Relaxed surfaces of MnP (Pnma)

Miller indices refer to the conventional cell with roughly a = 5.3 Å, b = 3.2 Å, c = 5.9 Å. A slab's termination, or an adsorbate's site, needn't be the most stable one. Unless it was free, the lattice is the bulk crystal's, which may come from another functional.

A (210) slab with C added as an adsorbate (1 C, 40 Mn and 40 P atoms, net moment 1.4 μB), relaxed in r2SCAN with the first 40 atoms held:
81
Lattice="10.1482 0 0 3.3615 9.5965 0 0 0 23.926" pbc="T T F"
P 5.714 3.524 5.795
P 10.283 4.302 5.818
P 12.468 8.322 5.795
P 6.89 9.1 5.818
Mn 4.838 1.379 6.136
Mn 7.932 4.103 6.115
Mn 11.593 6.178 6.136
Mn 4.539 8.902 6.115
Mn 1.831 3.479 7.13
Mn 8.586 8.277 7.13
Mn 8.977 0.538 7.205
Mn 5.583 5.337 7.205
P 6.687 0.619 7.377
P 1.067 1.305 7.37
P 3.294 5.418 7.377
P 7.821 6.103 7.37
P 3.599 2.111 7.931
P 8.209 2.687 7.916
P 10.354 6.909 7.931
P 4.816 7.486 7.916
Mn 5.882 2.749 8.136
Mn 12.637 7.547 8.136
Mn 9.6 4.68 8.161
Mn 6.206 9.478 8.161
Mn 9.929 2.006 9.221
Mn 6.536 6.804 9.221
Mn 3.531 3.983 9.251
Mn 10.286 8.781 9.251
P 11.348 3.968 9.452
P 5.827 4.605 9.47
P 7.955 8.767 9.452
P 12.582 9.403 9.47
P 1.546 0.624 9.945
P 6.154 1.3 9.926
P 8.301 5.422 9.945
P 2.76 6.099 9.926
Mn 3.823 1.317 10.164
Mn 7.598 3.205 10.201
Mn 10.578 6.115 10.164
Mn 4.205 8.003 10.201
Mn 7.91 0.628 11.216
Mn 4.502 5.419 11.234
Mn 1.544 2.503 11.25
Mn 8.278 7.315 11.263
P 9.366 2.532 11.499
P 3.78 3.207 11.491
P 5.948 7.318 11.51
P 10.561 8.004 11.479
P 6.273 4.022 11.95
P 10.898 4.642 11.947
P 13.038 8.821 11.963
P 7.517 9.452 11.979
Mn 5.572 1.822 12.206
Mn 8.561 4.639 12.157
Mn 12.322 6.619 12.216
Mn 5.188 9.441 12.175
Mn 9.639 1.08 13.287
Mn 2.473 3.977 13.323
Mn 6.228 5.864 13.311
Mn 9.272 8.739 13.269
P 7.309 1.13 13.5
P 1.744 1.722 13.464
P 8.533 6.497 13.506
P 3.886 5.936 13.562
P 4.318 2.53 14.079
P 8.853 3.24 14.065
Mn 10.328 5.122 14.147
P 11.037 7.301 14.084
P 5.427 8.01 14.05
Mn 6.566 3.28 14.194
Mn 3.137 8.104 14.231
Mn 3.528 0.357 14.298
Mn 10.71 2.55 15.295
C 11.574 4.416 15.262
Mn 4.3 4.478 15.32
Mn 7.29 7.255 15.303
Mn 10.957 9.324 15.306
P 9.805 0.358 15.621
P 6.489 5.078 15.636
P 8.597 9.139 15.605
P 2.356 3.747 16.515

A (210) slab with C added as an adsorbate (1 C, 40 Mn and 40 P atoms), relaxed in r2SCAN with the first 40 atoms held:
81
Lattice="10.1482 0 0 3.3615 9.5965 0 0 0 23.926" pbc="T T F"
P 5.714 3.524 5.795
P 10.283 4.302 5.818
P 12.468 8.322 5.795
P 6.89 9.1 5.818
Mn 4.838 1.379 6.136
Mn 7.932 4.103 6.115
Mn 11.593 6.178 6.136
Mn 4.539 8.902 6.115
Mn 1.831 3.479 7.13
Mn 8.586 8.277 7.13
Mn 8.977 0.538 7.205
Mn 5.583 5.337 7.205
P 6.687 0.619 7.377
P 1.067 1.305 7.37
P 3.294 5.418 7.377
P 7.821 6.103 7.37
P 3.599 2.111 7.931
P 8.209 2.687 7.916
P 10.354 6.909 7.931
P 4.816 7.486 7.916
Mn 5.882 2.749 8.136
Mn 12.637 7.547 8.136
Mn 9.6 4.68 8.161
Mn 6.206 9.478 8.161
Mn 9.929 2.006 9.221
Mn 6.536 6.804 9.221
Mn 3.531 3.983 9.251
Mn 10.286 8.781 9.251
P 11.348 3.968 9.452
P 5.827 4.605 9.47
P 7.955 8.767 9.452
P 12.582 9.403 9.47
P 1.546 0.624 9.945
P 6.154 1.3 9.926
P 8.301 5.422 9.945
P 2.76 6.099 9.926
Mn 3.823 1.317 10.164
Mn 7.598 3.205 10.201
Mn 10.578 6.115 10.164
Mn 4.205 8.003 10.201
Mn 7.906 0.628 11.229
Mn 4.512 5.428 11.222
Mn 1.523 2.509 11.267
Mn 8.29 7.308 11.262
P 9.347 2.533 11.49
P 3.798 3.213 11.475
P 5.96 7.321 11.495
P 10.56 8.002 11.481
P 6.278 4.022 11.95
P 10.906 4.659 11.974
P 13.048 8.804 11.97
P 7.524 9.46 11.983
Mn 5.553 1.83 12.196
Mn 8.579 4.646 12.182
Mn 12.315 6.622 12.222
Mn 5.187 9.435 12.186
Mn 9.601 1.07 13.307
Mn 2.505 3.951 13.253
Mn 6.233 5.878 13.288
Mn 9.281 8.764 13.28
P 7.264 1.15 13.475
P 1.758 1.729 13.504
P 3.891 5.913 13.511
P 8.516 6.522 13.499
P 4.271 2.527 14.049
P 5.464 7.996 14.05
P 8.81 3.211 14.063
P 11.032 7.331 14.065
Mn 6.517 3.283 14.224
Mn 3.529 0.346 14.301
Mn 10.266 5.137 14.323
Mn 3.16 8.072 14.319
C 9.648 0.369 15.054
Mn 4.136 4.51 15.334
Mn 7.297 7.242 15.321
Mn 10.987 9.384 15.321
Mn 10.618 2.251 15.389
P 1.786 4.194 15.608
P 6.365 5.101 15.635
P 8.607 9.132 15.613
P 13.039 9.16 16.563

A (210) slab with O added as an adsorbate (40 Mn, 1 O and 40 P atoms, net moment 0.2 μB), relaxed in r2SCAN with the first 40 atoms held:
81
Lattice="10.1482 0 0 3.3615 9.5965 0 0 0 23.926" pbc="T T F"
P 5.714 3.524 5.795
P 10.283 4.302 5.818
P 12.468 8.322 5.795
P 6.89 9.1 5.818
Mn 4.838 1.379 6.136
Mn 7.932 4.103 6.115
Mn 11.593 6.178 6.136
Mn 4.539 8.902 6.115
Mn 1.831 3.479 7.13
Mn 8.586 8.277 7.13
Mn 8.977 0.538 7.205
Mn 5.583 5.337 7.205
P 6.687 0.619 7.377
P 1.067 1.305 7.37
P 3.294 5.418 7.377
P 7.821 6.103 7.37
P 3.599 2.111 7.931
P 8.209 2.687 7.916
P 10.354 6.909 7.931
P 4.816 7.486 7.916
Mn 5.882 2.749 8.136
Mn 12.637 7.547 8.136
Mn 9.6 4.68 8.161
Mn 6.206 9.478 8.161
Mn 9.929 2.006 9.221
Mn 6.536 6.804 9.221
Mn 3.531 3.983 9.251
Mn 10.286 8.781 9.251
P 11.348 3.968 9.452
P 5.827 4.605 9.47
P 7.955 8.767 9.452
P 12.582 9.403 9.47
P 1.546 0.624 9.945
P 6.154 1.3 9.926
P 8.301 5.422 9.945
P 2.76 6.099 9.926
Mn 3.823 1.317 10.164
Mn 7.598 3.205 10.201
Mn 10.578 6.115 10.164
Mn 4.205 8.003 10.201
Mn 7.907 0.623 11.222
Mn 4.513 5.429 11.232
Mn 1.53 2.513 11.258
Mn 8.287 7.307 11.261
P 9.35 2.523 11.497
P 3.801 3.206 11.485
P 5.953 7.327 11.51
P 10.557 8.005 11.478
P 6.279 4.022 11.956
P 10.904 4.657 11.975
P 13.038 8.822 11.954
P 7.511 9.451 11.968
Mn 5.567 1.82 12.191
Mn 8.569 4.637 12.186
Mn 12.326 6.624 12.203
Mn 5.183 9.451 12.172
Mn 9.629 1.08 13.288
Mn 2.509 3.956 13.27
Mn 6.228 5.877 13.334
Mn 9.262 8.748 13.269
P 7.299 1.141 13.497
P 1.76 1.726 13.487
P 3.889 5.937 13.512
P 8.505 6.525 13.489
P 4.283 2.525 14.034
P 5.435 8.031 14.042
P 8.808 3.218 14.082
P 11.047 7.325 14.06
Mn 6.532 3.256 14.195
Mn 3.141 8.086 14.217
Mn 3.526 0.365 14.267
Mn 10.281 5.151 14.28
Mn 10.677 2.452 15.292
Mn 4.156 4.494 15.289
Mn 7.318 7.335 15.324
Mn 10.951 9.331 15.304
P 9.807 0.303 15.624
P 1.819 4.342 15.606
P 6.329 5.008 15.579
P 8.59 9.232 15.593
O 7.287 5.804 16.534

A (210) slab (40 Mn and 40 P atoms), relaxed in r2SCAN with the first 40 atoms held:
80
Lattice="10.1482 0 0 3.3615 9.5965 0 0 0 23.926" pbc="T T F"
P 5.714 3.524 5.795
P 10.283 4.302 5.818
P 12.468 8.322 5.795
P 6.89 9.1 5.818
Mn 4.838 1.379 6.136
Mn 7.932 4.103 6.115
Mn 11.593 6.178 6.136
Mn 4.539 8.902 6.115
Mn 1.831 3.479 7.13
Mn 8.586 8.277 7.13
Mn 8.977 0.538 7.205
Mn 5.583 5.337 7.205
P 6.687 0.619 7.377
P 1.067 1.305 7.37
P 3.294 5.418 7.377
P 7.821 6.103 7.37
P 3.599 2.111 7.931
P 8.209 2.687 7.916
P 10.354 6.909 7.931
P 4.816 7.486 7.916
Mn 5.882 2.749 8.136
Mn 12.637 7.547 8.136
Mn 9.6 4.68 8.161
Mn 6.206 9.478 8.161
Mn 9.929 2.006 9.221
Mn 6.536 6.804 9.221
Mn 3.531 3.983 9.251
Mn 10.286 8.781 9.251
P 11.348 3.968 9.452
P 5.827 4.605 9.47
P 7.955 8.767 9.452
P 12.582 9.403 9.47
P 1.546 0.624 9.945
P 6.154 1.3 9.926
P 8.301 5.422 9.945
P 2.76 6.099 9.926
Mn 3.823 1.317 10.164
Mn 7.598 3.205 10.201
Mn 10.578 6.115 10.164
Mn 4.205 8.003 10.201
Mn 7.905 0.626 11.225
Mn 4.511 5.424 11.224
Mn 1.531 2.513 11.262
Mn 8.286 7.31 11.263
P 9.349 2.529 11.501
P 3.807 3.207 11.48
P 5.955 7.327 11.501
P 10.563 8.004 11.481
P 6.283 4.024 11.955
P 10.91 4.661 11.974
P 13.037 8.822 11.955
P 7.517 9.459 11.974
Mn 5.574 1.826 12.205
Mn 8.579 4.646 12.175
Mn 12.33 6.622 12.206
Mn 5.186 9.444 12.176
Mn 9.622 1.08 13.291
Mn 2.51 3.95 13.264
Mn 6.231 5.879 13.29
Mn 9.265 8.746 13.265
P 7.294 1.142 13.508
P 1.756 1.721 13.494
P 3.902 5.938 13.509
P 8.511 6.518 13.495
P 8.817 3.211 14.048
P 5.426 8.01 14.049
P 4.289 2.528 14.054
P 11.044 7.324 14.054
Mn 6.527 3.291 14.221
Mn 3.135 8.09 14.222
Mn 3.523 0.354 14.297
Mn 10.279 5.15 14.296
Mn 10.667 2.452 15.292
Mn 4.176 4.524 15.311
Mn 7.274 7.251 15.301
Mn 10.933 9.322 15.308
P 9.788 0.307 15.634
P 1.827 4.329 15.608
P 6.392 5.103 15.634
P 8.585 9.131 15.606
